Relaxed point defects in Sr2TeF2 (I4/mmm)

Each is one defect in a periodic cell, named by the atoms that it adds and removes. Nearby atoms may have rearranged, and its site needn't be the most stable one. Unless it was free, the lattice is the bulk crystal's, which may come from another functional.

O in place of one F atom (F23OSr24Te12, charge -1), relaxed in r2SCAN+rVV10:
60
Lattice="8.2842 -8.2842 0 10.3553 2.0711 -6.5398 10.3553 2.0711 6.5398" pbc="T T T"
Sr 16.677 -4.141 -4.553
Sr 12.43 0.003 -4.641
F 16.51 -6.269 -3.271
F 12.43 -6.21 -3.256
F 10.367 -4.13 -3.273
F 14.508 -4.139 -3.25
O 18.641 -4.139 -3.271
F 12.434 -2.061 -3.27
F 16.513 -2.013 -3.272
F 10.358 0.009 -3.295
F 14.499 0.002 -3.273
F 12.481 2.018 -3.271
F 16.562 2.067 -3.271
F 22.777 -4.14 -3.249
Sr 18.639 -6.102 -1.99
Sr 18.64 -2.176 -1.989
Sr 10.353 -6.203 -1.901
Sr 14.5 -6.212 -1.901
Sr 6.218 -2.069 -1.917
Sr 14.499 -2.066 -1.902
Sr 22.779 -2.065 -1.901
Sr 10.355 -2.042 -1.925
Sr 18.642 2.05 -1.926
Sr 14.498 2.071 -1.903
Te 8.286 -4.106 -0.059
Te 12.423 -4.131 -0.007
Te 24.853 -4.144 -0.008
Te 4.144 0 -0.011
Te 8.278 0.007 0.003
Te 12.432 0 0.008
Te 16.563 -0.001 0.006
Te 20.719 -0.001 0.001
Te 16.535 -4.139 0.053
Te 20.744 -4.136 0.056
Sr 14.472 -6.21 1.923
Sr 18.634 -6.208 1.898
Sr 6.212 -2.069 1.899
Sr 10.358 -2.071 1.898
Sr 14.498 -2.072 1.912
Sr 18.647 -2.071 1.897
Sr 22.808 -2.07 1.922
Sr 14.497 2.077 1.912
Sr 18.638 2.075 1.897
Sr 10.249 -6.21 1.986
F 8.286 -2.075 3.244
F 16.562 -6.22 3.266
F 10.41 -4.082 3.27
F 14.491 -4.137 3.282
F 18.638 -4.139 3.269
F 12.437 -2.059 3.267
F 16.571 -2.072 3.266
F 10.356 -0.001 3.256
F 14.496 0.003 3.269
F 18.639 0.007 3.256
F 12.426 2.076 3.268
F 16.562 2.064 3.267
Sr 16.571 -4.146 4.638
Sr 12.424 0.005 4.623
Te 14.496 -2.065 6.529
Te 10.356 2.046 6.482
